Relaxed surfaces of Cu2MgSiSe4 (I-42m)

Miller indices refer to the conventional cell with roughly a = 5.7 Å, c = 10.8 Å. A slab's termination, or an adsorbate's site, needn't be the most stable one. Unless it was free, the lattice is the bulk crystal's, which may come from another functional.

A (001) slab (6 Cu, 3 Mg, 12 Se and 3 Si atoms), relaxed in r2SCAN+rVV10:
24
Lattice="5.6643 0 0 0 5.6643 0 0 0 30.521" pbc="T T F"
Cu 0 2.832 8.3
Se 1.718 1.405 8.409
Se 3.946 4.259 8.409
Mg 0 0 9.823
Si 2.832 2.832 9.842
Se 4.137 1.553 11.248
Se 1.527 4.111 11.248
Cu 2.832 0 12.536
Cu 0 2.832 12.577
Se 1.298 1.288 13.871
Se 4.366 4.376 13.871
Si 0 0 15.26
Mg 2.832 2.832 15.26
Se 4.366 1.288 16.65
Se 1.298 4.376 16.65
Cu 0 2.832 17.944
Cu 2.832 0 17.985
Se 1.527 1.553 19.273
Se 4.137 4.111 19.273
Mg 0 0 20.698
Si 2.832 2.832 20.679
Se 3.946 1.405 22.112
Se 1.718 4.259 22.112
Cu 0 2.832 22.221

A (211) slab (10 Cu, 5 Mg, 20 Se and 5 Si atoms), relaxed in r2SCAN+rVV10 with the first 14 atoms held:
40
Lattice="6.7235 0 0 -0.4344 10.4492 0 0 0 26.2809" pbc="T T F"
Mg 1.952 5.943 11.106
Se 3.222 1.506 11.245
Cu 0.976 2.204 11.722
Se 1.771 8.321 12.092
Si 6.289 8.914 12.339
Se 0.836 4.345 12.798
Cu 5.313 5.175 12.955
Se 0.025 0.586 13.219
Mg 4.338 1.436 13.572
Se 5.174 7.449 13.712
Cu 2.927 8.146 14.188
Se 4.157 3.814 14.559
Si 1.952 4.407 14.805
Se 2.788 10.287 15.264
Se 4.155 6.726 6.879
Se 3.246 2.88 7.814
Se 2.282 9.744 8.05
Si 2.549 7.517 8.079
Cu 1.405 4.03 8.638
Se 0.781 6.254 8.809
Cu 4.86 6.856 9.118
Mg 0.779 0.168 9.483
Se 6.533 2.513 9.572
Si 4.255 2.998 9.753
Se 5.243 8.962 10.312
Cu 2.891 9.687 10.396
Se 4.365 5.11 10.758
Cu 1.015 0.704 15.446
Se 1.82 6.545 15.666
Mg 5.996 7.056 16.166
Se 1.036 2.975 16.324
Cu 5.53 3.664 16.658
Se 5.983 9.61 16.729
Si 3.872 10.378 17.322
Cu 3.226 6.9 17.506
Mg 3.145 3.91 17.588
Se 5.082 5.604 18.068
Cu 0.983 9.407 18.13
Se 4.629 1.947 18.266
Se 3.041 8.89 18.84

A (102) slab (12 Cu, 6 Mg, 24 Se and 6 Si atoms), relaxed in r2SCAN+rVV10:
48
Lattice="5.6643 0 0 0 15.6522 0 0 0 24.3158" pbc="T T F"
Se 1.633 2.158 6.861
Se 1.227 9.802 6.89
Se 1.369 6.035 7.217
Se 1.509 13.625 7.305
Mg 0.407 0.251 7.845
Cu 0.541 3.913 7.873
Cu 0.232 11.704 7.855
Si 0.579 7.987 8.006
Cu 2.504 1.915 9.025
Cu 2.335 9.625 8.982
Se 4.282 7.975 9.133
Se 3.938 11.603 9.119
Mg 2.917 5.71 9.239
Si 2.757 13.598 9.188
Se 4.348 3.61 9.345
Se 3.977 15.545 9.336
Se 1.273 1.82 11.111
Cu 5.527 7.587 11.144
Mg 5.602 11.558 11.114
Se 1.473 13.628 11.116
Cu 5.567 15.47 11.144
Si 5.643 3.707 11.224
Se 1.451 9.441 11.21
Se 1.249 5.629 11.268
Se 4.081 7.6 13.048
Se 4.283 3.788 13.106
Si 2.811 9.522 13.092
Mg 2.77 1.671 13.202
Cu 2.695 5.642 13.172
Se 4.105 11.409 13.205
Cu 2.735 13.412 13.171
Se 4.305 15.253 13.199
Se 1.516 9.619 14.971
Se 1.145 13.336 14.98
Mg 0.084 7.519 15.077
Si 5.589 15.284 15.128
Se 1.106 1.627 15.197
Se 1.45 5.254 15.183
Cu 5.167 3.604 15.334
Cu 5.336 11.314 15.291
Si 3.412 5.242 16.31
Cu 3.373 9.316 16.443
Cu 3.064 1.526 16.461
Mg 3.239 12.978 16.471
Se 4.342 15.257 17.011
Se 4.201 7.194 17.098
Se 4.06 3.427 17.426
Se 4.465 11.071 17.455

A (101) slab (12 Cu, 6 Mg, 24 Se and 6 Si atoms), relaxed in r2SCAN+rVV10 with the first 22 atoms held:
48
Lattice="6.7235 0 0 -1.9515 10.2745 0 0 0 29.369" pbc="T T F"
Se 1.115 4.031 11.459
Se 3.501 9.169 11.459
Mg 4.338 1.108 12.176
Mg 0 6.245 12.176
Se 1.926 0.532 12.894
Se 4.312 5.669 12.894
Cu 0.976 2.67 13.43
Cu 3.362 7.807 13.43
Se 5.453 2.286 14.184
Se 1.115 7.424 14.184
Si 4.338 4.231 14.684
Si 0 9.368 14.684
Se 2.132 3.829 15.185
Se 4.518 8.966 15.185
Cu 5.313 0.655 15.939
Cu 0.976 5.792 15.939
Se 3.067 0.002 16.475
Se 5.453 5.139 16.475
Mg 1.952 2.216 17.193
Mg 4.338 7.354 17.193
Se 6.264 1.64 17.91
Se 1.926 6.777 17.91
Se 2.16 9.381 7.748
Se 0.009 4.587 7.775
Cu 3.516 1.125 8.811
Se 1.223 1.361 9.032
Cu -1.121 6.235 8.985
Se 3.285 6.171 8.974
Mg 5.857 0.163 9.101
Si 0.08 3.33 9.54
Si 2.271 8.05 9.636
Se 4.597 2.689 10.16
Se 0.053 7.861 10.221
Cu 3.352 4.75 10.868
Cu -0.896 9.96 10.857
Cu 1.075 9.011 18.438
Cu 5.513 3.875 18.551
Se 3.198 3.356 19.123
Se -1.229 8.583 19.156
Si 2.023 5.218 19.686
Si 6.313 0.297 19.824
Se 2.138 10.084 20.326
Cu 2.487 1.551 20.411
Se -0.105 4.828 20.444
Cu 5.132 6.621 20.37
Mg 1.067 7.72 20.684
Se 3.038 6.221 21.448
Se 0.558 1.104 21.608

A (105) slab (12 Cu, 6 Mg, 24 Se and 6 Si atoms), relaxed in r2SCAN+rVV10 with the first 20 atoms held:
48
Lattice="5.6643 0 0 -2.8322 15.1556 0 0 0 27.7709" pbc="T T F"
Se 4.371 1.21 11.441
Si 2.832 11.787 11.701
Se 1.538 7.209 11.961
Cu 2.832 2.886 12.206
Se -1.538 13.491 12.538
Mg 0 9.141 12.71
Se 4.126 4.791 12.883
Cu 0 0.24 13.215
Se 1.538 11.073 13.46
Si 2.832 6.495 13.72
Se 1.538 1.916 13.98
Cu 0 12.749 14.224
Se 4.126 8.198 14.556
Mg 0 3.849 14.729
Se 1.294 14.654 14.902
Cu 2.832 10.103 15.233
Se 1.538 5.781 15.478
Si 2.832 1.202 15.738
Se -1.294 11.779 15.998
Cu 0 7.457 16.243
Se 4.617 2.771 7.902
Cu 2.891 1.392 8.276
Se 1.182 0.065 8.851
Se -0.923 6.653 8.98
Mg 3.411 4.583 9.333
Si 0.081 1.901 9.695
Se 1.73 12.577 9.833
Cu 0.037 11.153 10.175
Cu 3.325 7.446 10.53
Se 1.265 3.683 10.567
Mg 0.034 14.391 10.665
Se -1.705 9.927 10.864
Cu -0.245 5.69 11.041
Se 4.03 3.001 16.559
Mg 2.853 13.768 16.767
Se 1.332 9.357 16.915
Se 1.635 0.476 17.535
Cu 2.469 4.747 17.459
Cu 0.301 2.418 17.701
Si 0.05 11.09 17.755
Se 4.407 6.319 17.948
Se 1.166 12.923 18.584
Mg 3.041 8.447 18.731
Si 0.666 5.891 19.063
Cu 2.891 11.624 19.192
Se 1.327 3.79 19.299
Se -1.03 10.273 19.616
Se 1.446 7.393 20.431

A (111) slab (12 Cu, 6 Mg, 24 Se and 6 Si atoms), relaxed in r2SCAN+rVV10 with the first 20 atoms held:
48
Lattice="8.0106 0 0 -4.0053 11.5194 0 0 0 25.13" pbc="T T F"
Se -2.176 11.429 10.459
Se 2.176 11.429 10.459
Cu -2.003 6.899 10.915
Cu 2.003 6.899 10.915
Se 4.005 8.189 11.209
Se 0 8.069 11.534
Mg 0 3.671 11.854
Si 4.005 3.671 11.854
Se 2.176 4.973 12.337
Se 5.835 4.973 12.337
Cu 2.003 0.443 12.793
Cu 6.008 0.443 12.793
Se 4.005 1.733 13.087
Se 0 1.613 13.411
Si 0 8.734 13.732
Mg 4.005 8.734 13.732
Se -1.83 10.036 14.215
Se 1.83 10.036 14.215
Cu 2.003 5.506 14.671
Cu 6.008 5.506 14.671
Se 0 10.216 7.32
Si 0 5.11 7.634
Cu -1.686 8.718 7.737
Cu 1.686 8.718 7.737
Se 4.005 9.612 7.7
Se -1.758 6.512 8.523
Se 1.758 6.512 8.523
Mg 4.005 5.682 9.198
Se 0 3.322 9.274
Cu 1.898 2.051 9.576
Cu 6.113 2.051 9.576
Se 4.005 3.125 9.617
Mg 0 10.112 9.845
Si 4.005 10.142 9.887
Se 0 6.895 15.069
Se 4.005 6.755 15.36
Si 0 2.359 15.619
Mg 4.005 2.123 15.714
Se 1.858 3.589 16.128
Se 6.152 3.589 16.128
Cu -2.254 10.521 16.634
Cu 2.254 10.521 16.634
Mg 0 8.845 16.862
Si 4.005 8.302 17.046
Se 0 0.565 17.054
Se 4.005 0 17.175
Se -2.196 8.655 18.26
Se 2.196 8.655 18.26

A (111) slab (12 Cu, 6 Mg, 24 Se and 6 Si atoms), relaxed in r2SCAN+rVV10 with the first 20 atoms held:
48
Lattice="8.0106 0 0 -4.0053 11.5194 0 0 0 25.13" pbc="T T F"
Se -2.176 11.429 10.459
Se 2.176 11.429 10.459
Cu -2.003 6.899 10.915
Cu 2.003 6.899 10.915
Se 4.005 8.189 11.209
Se 0 8.069 11.534
Mg 0 3.671 11.854
Si 4.005 3.671 11.854
Se 2.176 4.973 12.337
Se 5.835 4.973 12.337
Cu 2.003 0.443 12.793
Cu 6.008 0.443 12.793
Se 4.005 1.733 13.087
Se 0 1.613 13.411
Si 0 8.734 13.732
Mg 4.005 8.734 13.732
Se -1.83 10.036 14.215
Se 1.83 10.036 14.215
Cu 2.003 5.506 14.671
Cu 6.008 5.506 14.671
Se 0 10.028 7.301
Si 0 5.12 7.668
Cu -1.831 8.711 7.733
Cu 1.831 8.711 7.733
Se 4.005 9.697 7.692
Se -1.766 6.507 8.525
Se 1.766 6.507 8.525
Mg 4.005 5.656 9.208
Se 0 3.312 9.274
Cu 1.896 2.048 9.577
Cu 6.115 2.048 9.577
Se 4.005 3.11 9.615
Mg 0 10.095 9.81
Si 4.005 10.15 9.894
Se 0 6.891 15.065
Se 4.005 6.771 15.356
Si 0 2.348 15.626
Mg 4.005 2.096 15.732
Se 1.861 3.582 16.118
Se 6.15 3.582 16.118
Cu -2.284 10.457 16.65
Cu 2.284 10.457 16.65
Mg 0 8.817 16.898
Se 0 0.547 17.047
Si 4.005 8.369 17.019
Se 0 11.475 17.15
Se -2.196 8.611 18.276
Se 2.196 8.611 18.276

A (103) slab (8 Cu, 4 Mg, 16 Se and 4 Si atoms), relaxed in r2SCAN+rVV10 with the first 12 atoms held:
32
Lattice="5.6643 0 0 -2.8322 10.0675 0 0 0 26.1918" pbc="T T F"
Mg 2.832 0.507 10.958
Se 4.371 2.55 11.305
Cu 2.832 4.345 11.718
Se -1.538 6.347 11.999
Si 2.832 8.184 12.477
Se -1.538 10.02 12.955
Cu 0 1.955 13.237
Se 1.538 3.751 13.65
Mg 0 5.794 13.996
Se 1.538 7.837 14.343
Cu 0 9.632 14.756
Se 4.126 1.567 15.038
Se 4.574 3.317 7.51
Se -0.978 7.371 7.792
Cu 2.883 1.972 8.12
Mg 3.366 5.397 8.517
Se 1.141 0.862 8.996
Cu 3.243 8.4 9.178
Si 0.053 2.864 9.444
Se 1.251 4.772 9.938
Cu -0.297 6.805 9.987
Se 1.47 8.461 10.649
Si 2.81 3.382 15.545
Se 4.022 5.312 15.953
Cu 2.478 7.22 16.49
Se -1.289 8.876 16.649
Mg 0.134 1.042 17.005
Cu 0.292 4.97 17.189
Se 1.649 3.048 17.457
Si 0.621 8.665 17.845
Se 1.304 6.653 18.469
Se 4.223 0.34 18.891

A (323) slab (16 Cu, 8 Mg, 32 Se and 8 Si atoms), relaxed in r2SCAN+rVV10 with the first 24 atoms held:
64
Lattice="10.4582 0 0 -4.0432 11.5061 0 0 0 26.3633" pbc="T T F"
Si 8.924 0.855 11.12
Se 4.197 10.181 11.346
Cu 5.229 2.091 11.48
Mg 1.534 3.327 11.84
Se 0.263 11.405 11.8
Se 0.584 0.933 12.004
Se 7.507 2.297 12.209
Cu 8.297 4.564 12.2
Si 4.602 5.8 12.56
Se 3.917 3.619 12.786
Cu 0.907 7.036 12.92
Se -0.016 4.843 13.24
Mg -2.789 8.272 13.28
Se 6.72 5.878 13.444
Se 3.184 7.242 13.649
Cu 3.974 9.508 13.639
Si 0.279 10.744 13.999
Se -0.405 8.564 14.226
Cu 0.627 0.474 14.359
Mg 7.39 1.71 14.719
Se 6.12 9.788 14.68
Se 2.398 10.822 14.884
Se 2.905 0.68 15.089
Cu 3.695 2.947 15.079
Se -1.286 7.924 7.413
Se 2.131 10.095 7.69
Cu -0.166 9.981 7.832
Se 2.188 0.128 8.069
Cu 6.761 0.638 8.47
Se 8.978 1.316 8.923
Se 5.208 2.342 8.984
Si 2.992 1.868 9.142
Cu -0.589 3.42 9.319
Se 1.711 3.803 9.27
Si -1.197 7.489 9.529
Se 8.577 5.267 9.887
Cu 2.431 5.91 9.971
Mg 6.258 4.348 10.182
Mg 1.838 9.931 10.153
Se 4.714 6.408 10.348
Cu -1.781 11.401 10.451
Se 0.887 7.531 10.589
Cu 5.709 8.556 10.623
Se -2.491 8.985 10.801
Si 0.075 4.194 15.458
Se -0.679 2.001 15.676
Cu 7.077 6.162 15.696
Se 5.804 3.097 16.23
Mg 2.875 6.813 16.24
Se 2.131 4.285 16.388
Se -1.246 5.691 16.631
Cu -0.526 8.007 16.601
Si 6.171 9.128 16.923
Mg -0.427 10.591 17.098
Se 5.408 6.904 17.188
Cu 2.502 10.704 17.426
Cu 8.687 1.137 17.645
Se 1.56 8.457 17.668
Mg 7.162 4.696 17.839
Si 6.385 1.592 17.905
Se -2.282 9.065 17.962
Se 4.806 10.405 18.247
Se 4.865 0.357 18.928
Se 7.762 2.714 19.323
